Relaxed surfaces of Ta3Ga2N (P4132)

Miller indices refer to the conventional cell with roughly a = 7.0 Å. A slab's termination, or an adsorbate's site, needn't be the most stable one. Unless it was free, the lattice is the bulk crystal's, which may come from another functional.

A (110) slab with Ga10N2Ta2 beyond the crystal's formula (Ga22N8Ta20), relaxed in r2SCAN:
50
Lattice="6.9799 0 0 0 9.8711 0 0 0 27.2389" pbc="T T F"
Ga 0.796 5.009 8.07
Ga 0.771 2.527 8.218
Ga 3.211 4.495 9.039
Ga 4.796 0.03 9.223
Ga 3.909 7.417 9.267
Ga 2.934 1.763 9.792
Ga 5.744 5.609 9.852
Ta 1.405 6.577 10.249
N 0.825 8.64 10.152
Ta 0.259 0.838 10.258
Ta 0.752 3.716 10.814
Ta 2.645 9.068 11.044
Ta 5.999 8.194 11.051
N 6.089 2.429 11.189
N 2.574 4.972 11.196
Ta 4.389 3.72 11.532
Ta 4.933 0.85 12.009
Ta 3.715 6.577 12.055
Ga 2.217 1.764 12.293
Ga 6.446 5.663 12.351
N 4.334 8.65 12.377
Ga 0.424 0.008 13.099
Ga 1.244 7.413 13.09
Ta 6.609 2.872 13.297
Ta 2.057 4.505 13.272
Ta 3.119 9.467 13.942
Ta 5.547 7.834 13.967
Ga 3.914 2.459 14.14
Ga 4.734 4.926 14.149
Ga 5.707 0.704 14.946
N 0.844 3.689 14.862
Ga 2.956 6.676 14.888
Ta 1.443 1.618 15.23
Ta 0.225 5.762 15.184
Ta 0.899 8.619 15.707
N 6.064 7.367 16.043
N 2.599 0.039 16.05
Ta 6.135 3.271 16.195
Ta 2.509 4.145 16.188
Ta 4.242 8.623 16.425
Ta 3.749 1.63 16.981
Ta 4.895 5.762 16.99
N 4.315 3.699 17.087
Ga 6.424 0.705 17.447
Ga 2.254 6.73 17.387
Ga 1.306 2.437 18.016
Ga 0.419 4.921 17.972
Ga 6.701 7.844 18.2
Ga 4.261 9.812 19.02
Ga 4.286 7.33 19.169

A (110) slab with Ga8NTa beyond the crystal's formula (Ga22N8Ta22), relaxed in r2SCAN:
52
Lattice="6.9799 0 0 0 9.8711 0 0 0 27.2389" pbc="T T F"
Ga 0.807 5.078 8.189
Ga 1.188 2.565 8.26
Ga 5.57 3.396 8.516
Ta 3.211 4.596 9.198
Ga 3.936 7.381 9.22
Ga 4.847 9.832 9.199
Ga 3.108 1.823 9.781
Ga 5.779 5.742 9.828
N 0.902 8.699 10.111
Ta 0.289 0.826 10.211
Ta 1.434 6.624 10.317
Ta 0.733 3.747 10.822
Ta 2.718 9.125 11.023
Ta 6.088 8.235 11.093
N 2.609 4.899 11.16
N 6.169 2.376 11.257
Ta 4.497 3.72 11.53
Ta 4.99 0.838 12.041
Ta 3.778 6.573 12.017
Ga 2.268 1.782 12.274
Ga 6.472 5.662 12.36
N 4.397 8.626 12.378
Ga 0.474 0.021 13.101
Ga 1.274 7.421 13.076
Ta 2.078 4.532 13.211
Ta 6.65 2.887 13.329
Ta 3.16 9.452 13.91
Ta 5.568 7.807 14.028
Ga 3.964 2.447 14.138
Ga 4.764 4.918 14.163
N 0.907 3.713 14.861
Ga 2.982 6.677 14.879
Ga 5.758 0.686 14.965
Ta 1.5 1.63 15.198
Ta 0.288 5.766 15.222
Ta 1.007 8.619 15.709
N 2.679 0.092 15.982
Ta 2.598 4.104 16.146
N 6.099 7.44 16.079
Ta 6.208 3.214 16.215
Ta 4.223 8.592 16.417
Ta 4.924 5.715 16.922
Ta 3.779 1.642 17.028
N 4.392 3.64 17.128
Ga 2.29 6.597 17.411
Ga 6.598 0.645 17.458
Ga 1.357 2.506 18.04
Ga 0.446 4.958 18.019
Ta 6.7 7.743 18.041
Ga 2.08 8.943 18.723
Ga 4.297 7.261 19.05
Ga 4.678 9.774 18.979

A (110) slab with Ga4N2Ta2 beyond the crystal's formula (Ga24N12Ta32), relaxed in r2SCAN:
68
Lattice="6.9799 0 0 0 9.8711 0 0 0 28.5989" pbc="T T F"
Ga 4.805 0.049 7.516
Ga 3.92 7.354 7.516
Ga 2.859 1.781 8.07
Ga 5.866 5.623 8.07
N 0.872 8.637 8.454
Ta 0.275 0.8 8.659
Ta 1.47 6.604 8.659
Ta 0.872 3.702 8.978
N 6.094 2.456 9.315
N 2.631 4.948 9.315
Ta 6.023 8.188 9.313
Ta 2.702 9.086 9.313
Ta 4.362 3.702 9.655
Ta 4.949 0.869 10.26
Ta 3.776 6.534 10.26
Ga 2.258 1.765 10.566
Ga 6.467 5.638 10.566
N 4.362 8.637 10.629
Ga 0.475 0.012 11.316
Ga 1.27 7.392 11.316
Ta 6.683 2.855 11.424
Ta 2.042 4.548 11.424
Ta 5.568 7.814 12.218
Ta 3.157 9.461 12.218
Ga 3.956 2.494 12.35
Ga 4.769 4.91 12.35
Ga 5.7 0.697 13.071
N 0.872 3.702 13.071
Ga 3.025 6.707 13.071
Ta 1.43 1.638 13.447
Ta 0.315 5.765 13.447
Ta 0.872 8.637 13.866
N 2.617 0.016 14.299
Ta 6.107 3.242 14.299
Ta 2.617 4.161 14.299
N 6.107 7.387 14.299
Ta 4.362 8.637 14.733
Ta 3.805 1.638 15.152
Ta 4.92 5.765 15.152
Ga 6.515 0.697 15.528
N 4.362 3.702 15.528
Ga 2.21 6.707 15.528
Ga 1.279 2.494 16.249
Ga 0.466 4.91 16.249
Ta 6.646 7.814 16.381
Ta 2.078 9.461 16.381
Ta 5.532 2.855 17.175
Ta 3.193 4.548 17.175
Ga 4.76 0.012 17.282
Ga 3.965 7.392 17.282
Ga 2.977 1.765 18.033
Ga 5.748 5.638 18.033
N 0.872 8.637 17.97
Ta 0.286 0.869 18.338
Ta 1.459 6.534 18.338
Ta 0.872 3.702 18.944
N 6.12 2.456 19.284
N 2.604 4.948 19.284
Ta 6.192 8.188 19.286
Ta 2.533 9.086 19.286
Ta 4.362 3.702 19.621
Ta 4.96 0.8 19.94
Ta 3.765 6.604 19.94
N 4.362 8.637 20.145
Ga 2.376 1.781 20.529
Ga 6.349 5.623 20.529
Ga 0.43 0.049 21.082
Ga 1.315 7.354 21.082

A (110) slab with Ga16NTa beyond the crystal's formula (Ga46N16Ta46), relaxed in r2SCAN:
108
Lattice="9.8711 0 0 0 13.9599 0 0 0 27.2389" pbc="T T F"
Ga 6.64 4.822 7.596
Ga 8.991 5.734 8.129
Ga 4.963 13.317 8.149
Ga 2.617 5.738 8.201
Ga 4.93 6.588 8.155
Ga 2.452 12.946 8.209
Ga 4.202 10.762 8.572
Ta 4.62 3.778 9.137
Ta 3.01 8.376 9.139
Ta 2.849 1.443 9.197
Ga 0.094 2.155 9.225
Ga 7.513 3.04 9.246
Ga 0.1 9.095 9.187
Ga 7.548 10.048 9.191
Ga 5.654 1.225 9.73
Ga 1.834 3.955 9.808
Ga 1.765 10.951 9.776
Ga 5.748 8.302 9.868
N 8.676 6.116 10.124
N 8.689 13.079 10.095
Ta 0.88 6.625 10.245
Ta 6.655 12.491 10.185
Ta 0.874 13.614 10.301
Ta 6.678 5.579 10.392
Ta 3.785 6.123 10.792
Ta 3.787 13.004 10.805
Ta 8.249 0.91 11.06
N 5.01 4.338 11.141
N 2.538 7.86 11.14
Ta 8.281 7.944 11.095
Ta 9.138 11.287 11.081
N 2.552 0.834 11.18
Ta 9.169 4.299 11.179
N 5.108 11.369 11.199
Ta 3.795 9.677 11.521
Ta 3.78 2.613 11.636
Ta 0.915 2.011 12.015
Ta 6.648 3.183 12.002
Ta 0.936 9.016 12.004
Ta 6.661 10.219 12.03
Ga 5.713 0.509 12.292
Ga 1.857 4.746 12.341
Ga 1.853 11.7 12.31
N 8.72 2.578 12.417
Ga 5.728 7.506 12.357
N 8.737 9.601 12.391
Ga 7.478 5.695 13.081
Ga 0.098 6.529 13.055
Ga 7.472 12.693 13.078
Ga 0.085 13.471 13.085
Ta 2.973 0.325 13.247
Ta 4.62 4.91 13.236
Ta 2.954 7.342 13.239
Ta 4.632 11.891 13.284
Ta 7.889 1.383 14
Ta 9.555 3.815 14.003
Ta 7.909 8.4 13.992
Ta 9.567 10.794 13.955
Ga 5.034 2.196 14.184
Ga 2.542 3.03 14.158
Ga 5.02 9.214 14.154
Ga 2.537 9.992 14.161
N 3.784 6.147 14.821
N 3.802 13.084 14.848
Ga 0.792 1.219 14.882
Ga 6.793 3.979 14.898
Ga 0.777 8.216 14.947
Ga 6.788 10.985 14.929
Ta 1.712 5.542 15.237
Ta 5.85 6.714 15.224
Ta 1.725 12.466 15.209
Ta 5.872 13.669 15.235
Ta 8.715 6.112 15.602
Ta 8.73 13.008 15.718
N 0.172 11.315 16.04
Ta 3.346 0.781 16.144
N 7.474 0.865 16.099
N 0.074 4.387 16.098
Ta 4.234 4.426 16.06
N 7.488 7.891 16.059
Ta 3.314 7.815 16.179
Ta 4.203 11.398 16.158
Ta 8.72 2.602 16.447
Ta 8.723 9.681 16.434
Ta 1.743 3.146 16.847
Ta 5.81 9.071 16.938
Ta 5.816 2.099 16.994
N 3.74 2.609 17.115
N 3.753 9.606 17.143
Ta 1.719 10.193 17.053
Ga 0.813 0.423 17.371
Ga 6.77 4.77 17.43
Ga 0.718 7.5 17.509
Ga 6.701 11.734 17.463
Ga 2.578 5.685 17.993
Ga 5.029 6.57 18.014
Ta 7.785 7.282 18.042
Ga 2.613 12.637 18.048
Ta 7.946 0.349 18.1
Ta 9.555 4.947 18.102
Ga 5.035 13.59 18.052
Ga 9.137 11.923 18.667
Ga 7.553 2.987 19.038
Ga 7.387 9.739 19.03
Ga 9.865 2.137 19.084
Ga 4.055 2.991 19.11
Ga 0.028 9.367 19.089
Ga 1.705 3.903 19.643

A (110) slab with Ga12N2Ta2 beyond the crystal's formula (Ga40N16Ta44), relaxed in r2SCAN:
100
Lattice="6.9799 0 0 0 19.7422 0 0 0 27.2389" pbc="T T F"
Ga 1.852 18.965 8.028
Ga 6.894 8.209 8.095
Ga 1.169 2.564 8.207
Ga 0.583 4.922 8.247
Ga 4.842 0.06 9.217
Ta 5.567 2.847 9.213
Ta 3.168 4.614 9.238
Ga 3.957 17.308 9.204
Ga 3.879 7.379 9.296
Ga 4.757 9.823 9.306
Ga 3.037 1.827 9.763
Ga 5.695 5.625 9.819
Ga 5.887 15.501 9.818
Ga 2.828 11.611 9.869
N 0.915 18.526 9.93
N 0.829 8.616 10.031
Ta 0.357 0.864 10.268
Ta 1.388 6.566 10.357
Ta 0.233 10.618 10.443
Ta 1.498 16.503 10.368
Ta 0.858 13.564 10.727
Ta 0.884 3.719 10.848
N 2.627 14.813 11.016
Ta 6.128 18.088 11.046
N 6.085 12.306 11.077
Ta 2.667 18.99 11.138
N 6.11 2.476 11.204
N 2.635 4.954 11.248
Ta 6.055 8.165 11.249
Ta 2.588 9.059 11.158
Ta 4.35 13.565 11.392
Ta 4.375 3.716 11.684
Ta 3.809 16.423 11.922
Ta 4.975 0.833 12.02
Ta 4.906 10.724 12.023
Ta 3.757 6.582 12.113
Ga 2.286 1.79 12.34
Ga 6.481 15.506 12.301
N 4.377 18.498 12.338
Ga 6.47 5.629 12.4
Ga 2.217 11.624 12.358
N 4.353 8.656 12.463
Ga 0.497 0.02 13.026
Ga 1.282 17.28 13.001
Ga 0.46 9.843 13.131
Ta 2.043 14.428 13.135
Ga 1.251 7.402 13.156
Ta 6.647 12.745 13.185
Ta 6.67 2.862 13.274
Ta 2.093 4.518 13.312
Ta 5.583 17.692 13.927
Ta 3.18 19.348 13.965
Ta 5.533 7.782 14.104
Ta 3.157 9.465 14.054
Ga 3.95 12.367 14.108
Ga 4.741 14.808 14.083
Ga 3.987 2.448 14.213
Ga 4.772 4.93 14.238
N 0.863 13.554 14.776
Ga 2.98 16.581 14.839
Ga 5.776 0.678 14.899
N 0.887 3.712 14.901
Ga 2.991 6.704 14.937
Ga 5.707 10.586 14.881
Ta 0.267 15.628 15.126
Ta 1.485 1.634 15.219
Ta 1.416 11.486 15.216
Ta 0.319 5.787 15.317
Ta 0.885 18.494 15.555
Ta 0.86 8.645 15.847
Ta 2.565 14.045 15.99
N 6.125 17.256 15.991
N 2.62 19.734 16.035
Ta 6.157 3.22 16.101
Ta 6.078 13.151 16.081
Ta 2.638 4.122 16.193
N 6.117 7.397 16.223
N 2.595 9.904 16.162
Ta 4.374 18.491 16.391
Ta 4.348 8.646 16.512
Ta 3.723 11.592 16.796
Ta 4.988 5.707 16.871
Ta 4.878 15.644 16.882
Ta 3.847 1.604 16.971
N 4.318 13.594 17.208
N 4.405 3.684 17.309
Ga 2.397 6.709 17.421
Ga 6.318 10.599 17.369
Ga 2.205 16.585 17.42
Ga 6.527 0.641 17.476
Ga 1.267 12.387 17.933
Ga 0.389 14.831 17.943
Ga 1.352 2.408 18.022
Ga 0.467 4.902 18.035
Ta 6.658 17.596 18.001
Ta 2.077 19.363 18.026
Ga 4.073 17.288 18.992
Ga 4.659 19.646 19.032
Ga 3.405 14.001 19.144
Ga 5.342 3.245 19.21

A (110) slab with Ga12N2Ta2 beyond the crystal's formula (Ga24N8Ta20), relaxed in r2SCAN:
52
Lattice="6.9799 0 0 0 9.8711 0 0 0 27.2389" pbc="T T F"
Ga 1.651 7.554 7.836
Ga 0.094 9.721 7.836
Ga 0.762 2.429 8.214
Ga 0.983 4.975 8.214
Ga 3.932 7.415 9.223
Ga 4.793 9.86 9.223
Ga 3.008 1.781 9.885
Ga 5.717 5.623 9.885
N 0.872 8.637 10.045
Ta 0.351 0.856 10.436
Ta 1.394 6.547 10.436
Ta 0.872 3.702 10.707
Ta 6.061 8.203 11.112
Ta 2.664 9.072 11.112
N 6.095 2.462 11.185
N 2.63 4.941 11.185
Ta 4.362 3.702 11.518
Ta 4.949 0.857 12.025
Ta 3.776 6.547 12.025
Ga 2.239 1.763 12.342
Ga 6.486 5.64 12.342
N 4.362 8.637 12.376
Ga 1.279 7.415 13.11
Ga 0.466 9.859 13.11
Ta 6.663 2.857 13.244
Ta 2.062 4.546 13.244
Ta 5.552 7.792 13.995
Ta 3.173 9.482 13.995
Ga 3.956 2.48 14.129
Ga 4.769 4.924 14.129
Ga 5.729 0.705 14.897
N 0.872 3.702 14.863
Ga 2.996 6.699 14.897
Ta 1.459 1.611 15.214
Ta 0.286 5.792 15.214
Ta 0.872 8.637 15.72
N 2.605 0.006 16.054
Ta 6.154 3.267 16.127
Ta 2.571 4.136 16.127
N 6.12 7.398 16.054
Ta 4.362 8.637 16.532
Ta 3.84 1.611 16.803
Ta 4.884 5.792 16.803
N 4.362 3.702 17.194
Ga 6.498 0.687 17.354
Ga 2.227 6.716 17.354
Ga 1.303 2.479 18.016
Ga 0.442 4.924 18.016
Ga 4.252 0.039 19.025
Ga 4.473 7.364 19.025
Ga 3.584 2.618 19.403
Ga 5.141 4.785 19.403

A (110) slab with Ga12Ta2 beyond the crystal's formula (Ga24N6Ta20), relaxed in r2SCAN:
50
Lattice="6.9799 0 0 0 9.8711 0 0 0 27.2389" pbc="T T F"
Ga 6.502 0.304 7.603
Ga 0.309 2.567 8.145
Ga 0.937 4.965 8.216
Ga 0.866 8.457 8.769
Ga 4.69 9.765 9.239
Ga 3.887 7.29 9.265
Ga 2.902 1.675 9.938
Ga 5.772 5.641 9.902
Ta 0.244 0.891 10.444
Ta 1.53 6.406 10.358
Ta 0.896 3.629 10.7
Ta 6.136 8.211 11.129
Ta 2.59 8.952 11.112
N 6.048 2.42 11.192
N 2.664 4.849 11.21
Ta 4.352 3.615 11.547
Ta 4.865 0.792 12.037
Ta 3.831 6.467 12.038
N 4.362 8.564 12.313
Ga 2.2 1.686 12.391
Ga 6.519 5.567 12.364
Ga 1.289 7.356 13.045
Ga 0.448 9.774 13.049
Ta 6.654 2.793 13.251
Ta 2.076 4.455 13.254
Ta 5.56 7.728 13.988
Ta 3.159 9.391 13.985
Ga 3.946 2.421 14.194
Ga 4.787 4.838 14.19
Ga 3.035 6.622 14.848
Ga 5.696 0.632 14.875
N 0.873 3.628 14.926
Ta 1.403 1.532 15.201
Ta 0.37 5.728 15.202
Ta 0.883 8.551 15.691
N 6.167 7.355 16.047
N 2.571 9.784 16.029
Ta 6.078 3.275 16.11
Ta 2.645 4.016 16.127
Ta 4.339 8.565 16.539
Ta 4.991 5.826 16.795
Ta 3.705 1.471 16.881
Ga 6.443 0.705 17.337
Ga 2.333 6.611 17.301
Ga 1.348 2.354 17.973
Ga 0.545 4.829 18
Ga 4.369 3.521 18.47
Ga 4.298 0.03 19.023
Ga 4.926 7.502 19.094
Ga 5.712 5.24 19.636

A (110) slab with Ga8 beyond the crystal's formula (Ga24N8Ta24), relaxed in r2SCAN:
56
Lattice="6.9799 0 0 0 9.8711 0 0 0 27.2389" pbc="T T F"
Ga 6.551 0.802 7.543
Ga 1.342 2.529 8.115
Ga 0.45 8.304 8.091
Ga 0.485 4.817 8.19
Ta 5.525 2.789 9.118
Ta 3.163 4.495 9.149
Ga 3.868 7.329 9.2
Ga 4.8 9.754 9.237
Ga 3.017 1.71 9.825
Ga 5.676 5.574 9.789
N 0.892 8.598 10.066
Ta 1.382 6.529 10.23
Ta 0.363 0.74 10.353
Ta 0.889 3.621 10.781
N 6.091 2.413 11.124
Ta 2.679 9.004 11.123
N 2.608 4.899 11.154
Ta 6.069 8.111 11.168
Ta 4.349 3.635 11.617
Ta 4.955 0.768 11.983
Ta 3.782 6.5 12.008
Ga 2.266 1.709 12.346
Ga 6.474 5.549 12.329
N 4.378 8.566 12.423
Ga 1.267 7.315 13.049
Ga 0.477 9.816 13.069
Ta 6.643 2.785 13.225
Ta 2.073 4.465 13.247
Ta 5.572 7.721 14.014
Ta 3.161 9.401 13.992
Ga 3.968 2.38 14.19
Ga 4.758 4.88 14.17
N 0.856 3.631 14.816
Ga 5.741 0.614 14.909
Ga 2.969 6.644 14.893
Ta 1.453 1.565 15.231
Ta 0.28 5.704 15.256
Ta 0.885 8.57 15.622
Ta 6.145 3.176 16.07
Ta 2.556 4.069 16.115
N 6.124 7.348 16.115
N 2.626 9.835 16.085
Ta 4.347 8.557 16.457
Ta 4.872 5.676 16.886
Ta 3.853 1.594 17.008
N 4.342 3.663 17.175
Ga 6.538 0.638 17.448
Ga 2.217 6.646 17.414
Ga 1.366 2.394 18.039
Ga 0.434 4.819 18.002
Ta 6.69 7.727 18.121
Ta 2.073 9.432 18.09
Ga 4.75 9.754 19.049
Ga 4.79 3.368 19.149
Ga 3.893 7.465 19.123
Ga 5.665 5.739 19.698

A (110) slab with Ga14 beyond the crystal's formula (Ga46N16Ta48), relaxed in r2SCAN:
110
Lattice="9.8711 0 0 0 13.9599 0 0 0 27.2389" pbc="T T F"
Ga 6.521 4.806 7.552
Ga 9.026 12.286 7.982
Ga 8.898 5.656 8.106
Ga 4.797 6.565 8.131
Ga 2.499 5.742 8.188
Ga 2.458 12.819 8.188
Ga 4.841 13.345 8.168
Ta 4.518 3.775 9.127
Ta 2.776 1.431 9.177
Ga 0.002 2.144 9.213
Ga 7.433 3.053 9.242
Ta 2.841 8.407 9.16
Ga 9.863 9.139 9.212
Ga 7.409 10.075 9.203
Ta 4.589 10.794 9.176
Ga 5.576 1.249 9.7
Ga 1.788 10.934 9.747
Ga 1.75 3.953 9.796
Ga 5.634 8.26 9.807
N 8.618 13.081 9.933
N 8.595 6.142 10.074
Ta 0.794 6.637 10.23
Ta 6.569 12.553 10.275
Ta 0.809 13.618 10.297
Ta 6.583 5.6 10.354
Ta 3.698 6.127 10.79
Ta 3.675 13.071 10.801
Ta 8.182 0.89 11.093
N 4.922 4.353 11.134
Ta 8.188 7.93 11.119
Ta 9.077 11.335 11.148
N 2.449 0.882 11.176
Ta 9.079 4.324 11.163
N 2.422 7.845 11.164
N 4.927 11.328 11.17
Ta 3.689 2.628 11.634
Ta 3.695 9.577 11.627
Ta 0.815 2.034 12.018
Ta 6.555 3.195 11.974
Ta 0.824 9.027 12.001
Ta 6.571 10.199 12.011
Ga 5.616 0.524 12.282
Ga 1.766 4.738 12.337
Ga 5.617 7.504 12.349
Ga 1.769 11.692 12.326
N 8.617 2.613 12.398
N 8.64 9.616 12.414
Ga 7.369 12.705 13.048
Ga 0 13.474 13.046
Ga 7.377 5.706 13.064
Ga 0.007 6.517 13.058
Ta 2.859 0.331 13.244
Ta 4.526 4.9 13.237
Ta 4.531 11.877 13.239
Ta 2.857 7.319 13.264
Ta 7.792 1.406 13.975
Ta 9.462 3.825 14.002
Ta 7.794 8.394 13.995
Ta 9.467 10.808 14
Ga 4.943 2.208 14.181
Ga 2.441 3.019 14.175
Ga 4.935 9.211 14.193
Ga 2.434 9.98 14.19
N 3.682 6.112 14.841
N 3.705 13.069 14.825
Ga 0.681 1.221 14.89
Ga 6.702 3.987 14.901
Ga 6.705 10.993 14.913
Ga 0.68 8.201 14.957
Ta 5.751 6.691 15.221
Ta 1.635 12.486 15.228
Ta 5.759 13.658 15.238
Ta 1.619 5.529 15.265
Ta 8.625 6.097 15.604
Ta 8.63 13.108 15.612
Ta 3.252 0.795 16.12
N 7.358 0.88 16.075
Ta 4.143 4.4 16.075
N 9.858 4.372 16.105
Ta 3.246 7.835 16.146
N 7.385 7.843 16.063
Ta 4.141 11.35 16.091
N 9.863 11.357 16.069
Ta 8.634 2.598 16.449
Ta 8.61 9.614 16.438
Ta 1.647 3.125 16.885
Ta 5.744 9.067 16.942
Ta 5.729 2.088 17.009
Ta 1.633 10.132 16.964
N 3.659 2.583 17.165
N 3.682 9.604 17.306
Ga 0.698 0.465 17.431
Ga 6.686 4.772 17.443
Ga 0.64 7.476 17.539
Ga 6.724 11.75 17.492
Ga 2.497 5.672 17.997
Ga 4.937 6.581 18.026
Ga 2.473 12.61 18.036
Ga 4.928 13.546 18.027
Ta 7.777 0.318 18.079
Ta 9.454 4.95 18.112
Ta 7.712 7.294 18.062
Ta 9.524 11.891 18.062
Ga 9.732 2.16 19.108
Ga 7.435 2.983 19.051
Ga 3.963 3.069 19.133
Ga 9.776 9.34 19.071
Ga 7.394 9.865 19.051
Ga 4.091 10.399 19.257
Ga 1.585 3.918 19.687

A (110) slab with Ga6 beyond the crystal's formula (Ga22N8Ta24), relaxed in r2SCAN:
54
Lattice="6.9799 0 0 0 9.8711 0 0 0 27.2389" pbc="T T F"
Ga 0.128 8.248 7.994
Ga 1.204 2.559 8.188
Ga 0.695 4.94 8.187
Ta 5.627 2.82 9.188
Ta 3.255 4.603 9.187
Ga 3.991 7.395 9.219
Ga 4.907 9.862 9.21
Ga 3.079 1.787 9.685
Ga 5.791 5.608 9.756
N 0.948 8.65 9.938
Ta 0.413 0.828 10.275
Ta 1.494 6.586 10.289
Ta 0.928 3.717 10.811
Ta 6.173 8.192 11.146
Ta 2.717 9.084 11.09
N 6.174 2.451 11.189
N 2.7 4.939 11.178
Ta 4.439 3.698 11.644
Ta 5.017 0.824 12.003
Ta 3.861 6.578 12.005
Ga 2.337 1.773 12.288
Ga 6.537 5.629 12.334
N 4.436 8.637 12.387
Ga 1.34 7.401 13.044
Ga 0.545 0.03 13.053
Ta 2.15 4.535 13.247
Ta 6.708 2.873 13.265
Ta 5.64 7.804 13.992
Ta 3.218 9.466 13.974
Ga 4.035 2.438 14.185
Ga 4.83 4.938 14.194
N 0.946 3.702 14.852
Ga 3.047 6.71 14.905
Ga 5.827 0.695 14.951
Ta 1.527 1.643 15.236
Ta 0.371 5.761 15.233
Ta 0.949 8.641 15.595
N 2.684 0.017 16.049
Ta 6.207 3.254 16.148
Ta 2.683 4.147 16.093
N 6.19 7.4 16.06
Ta 4.418 8.622 16.428
Ta 4.984 5.753 16.95
Ta 3.903 1.64 16.964
N 4.437 3.689 17.301
Ga 2.301 6.731 17.483
Ga 6.569 0.681 17.554
Ga 1.417 2.477 18.029
Ga 0.501 4.944 18.02
Ta 6.745 7.735 18.052
Ta 2.137 9.519 18.051
Ga 4.185 7.399 19.052
Ga 4.694 9.78 19.051
Ga 3.618 4.091 19.245

A (110) slab with Ga16Ta4 beyond the crystal's formula (Ga48N16Ta52), relaxed in r2SCAN:
116
Lattice="9.8711 0 0 0 13.9599 0 0 0 27.2389" pbc="T T F"
Ga 1.989 3.463 7.421
Ga 1.989 10.443 7.421
Ga 6.706 5.027 7.53
Ga 6.706 12.007 7.53
Ga 4.57 6.447 8.048
Ga 4.57 13.427 8.048
Ga 2.054 5.965 8.07
Ga 2.054 12.945 8.07
Ta 9.237 5.063 8.498
Ta 9.237 12.043 8.498
Ta 2.835 1.524 9.071
Ga 0.016 2.398 9.149
Ta 4.526 3.859 9.141
Ta 2.835 8.504 9.071
Ga 0.016 9.378 9.149
Ta 4.526 10.838 9.141
Ga 7.355 3.144 9.235
Ga 7.355 10.123 9.235
Ga 5.581 1.299 9.62
Ga 5.581 8.279 9.62
N 8.651 6.322 9.93
N 8.651 13.302 9.93
Ga 1.794 4.141 10.006
Ga 1.794 11.121 10.006
Ta 6.594 5.72 10.289
Ta 6.594 12.7 10.289
Ta 0.816 6.845 10.367
Ta 0.816 13.825 10.367
Ta 3.669 6.191 10.733
Ta 3.669 13.171 10.733
N 2.485 1.044 11.129
Ta 8.173 1.031 11.096
N 4.965 4.492 11.149
N 2.485 8.024 11.129
Ta 8.173 8.011 11.096
N 4.965 11.472 11.149
Ta 9.069 4.511 11.211
Ta 9.069 11.491 11.211
Ta 3.708 2.762 11.607
Ta 3.708 9.742 11.607
Ta 0.824 2.205 12.007
Ta 6.556 3.321 12.003
Ta 0.824 9.185 12.007
Ta 6.556 10.301 12.003
Ga 5.61 0.668 12.267
Ga 5.61 7.648 12.267
N 8.622 2.754 12.405
Ga 1.769 4.902 12.43
N 8.622 9.734 12.405
Ga 1.769 11.882 12.43
Ga 7.355 5.86 13.06
Ga 9.827 6.641 13.065
Ga 7.355 12.84 13.06
Ga 9.827 13.621 13.065
Ta 2.853 0.454 13.197
Ta 4.556 5.052 13.232
Ta 2.853 7.434 13.197
Ta 4.556 12.032 13.232
Ta 7.783 1.562 14.007
Ta 9.486 3.944 14.042
Ta 7.783 8.542 14.007
Ta 9.486 10.924 14.042
Ga 4.984 2.37 14.179
Ga 2.512 3.151 14.174
Ga 4.984 9.35 14.179
Ga 2.512 10.131 14.174
Ga 0.699 1.412 14.809
N 3.717 6.244 14.833
Ga 0.699 8.392 14.809
N 3.717 13.224 14.833
Ga 6.729 4.158 14.972
Ga 6.729 11.138 14.972
Ta 1.644 5.695 15.232
Ta 5.783 6.811 15.236
Ta 1.644 12.675 15.232
Ta 5.783 13.791 15.236
Ta 8.631 6.252 15.632
Ta 8.631 13.232 15.632
Ta 3.27 1.021 16.028
Ta 3.27 8.001 16.028
N 7.374 1.002 16.09
Ta 4.165 4.521 16.143
N 9.854 4.534 16.11
N 7.374 7.982 16.09
Ta 4.165 11.501 16.143
N 9.854 11.514 16.11
Ta 8.67 2.701 16.506
Ta 8.67 9.681 16.506
Ta 5.745 2.23 16.95
Ta 1.652 3.355 16.872
Ta 5.745 9.21 16.95
Ta 1.652 10.335 16.872
Ga 0.674 0.651 17.233
Ga 0.674 7.631 17.233
N 3.687 2.832 17.309
N 3.687 9.812 17.309
Ga 6.758 4.789 17.619
Ga 6.758 11.769 17.619
Ga 4.984 6.633 18.004
Ga 4.984 13.613 18.004
Ta 7.813 0.369 18.098
Ga 2.452 5.888 18.09
Ta 7.813 7.349 18.098
Ga 2.452 12.868 18.09
Ta 9.504 5.014 18.168
Ta 9.504 11.994 18.168
Ta 3.102 1.573 18.741
Ta 3.102 8.553 18.741
Ga 0.413 2.475 19.169
Ga 7.768 2.957 19.191
Ga 0.413 9.455 19.169
Ga 7.768 9.937 19.191
Ga 5.633 1.537 19.709
Ga 5.633 8.517 19.709
Ga 0.478 6.953 19.818
Ga 0.478 13.932 19.818
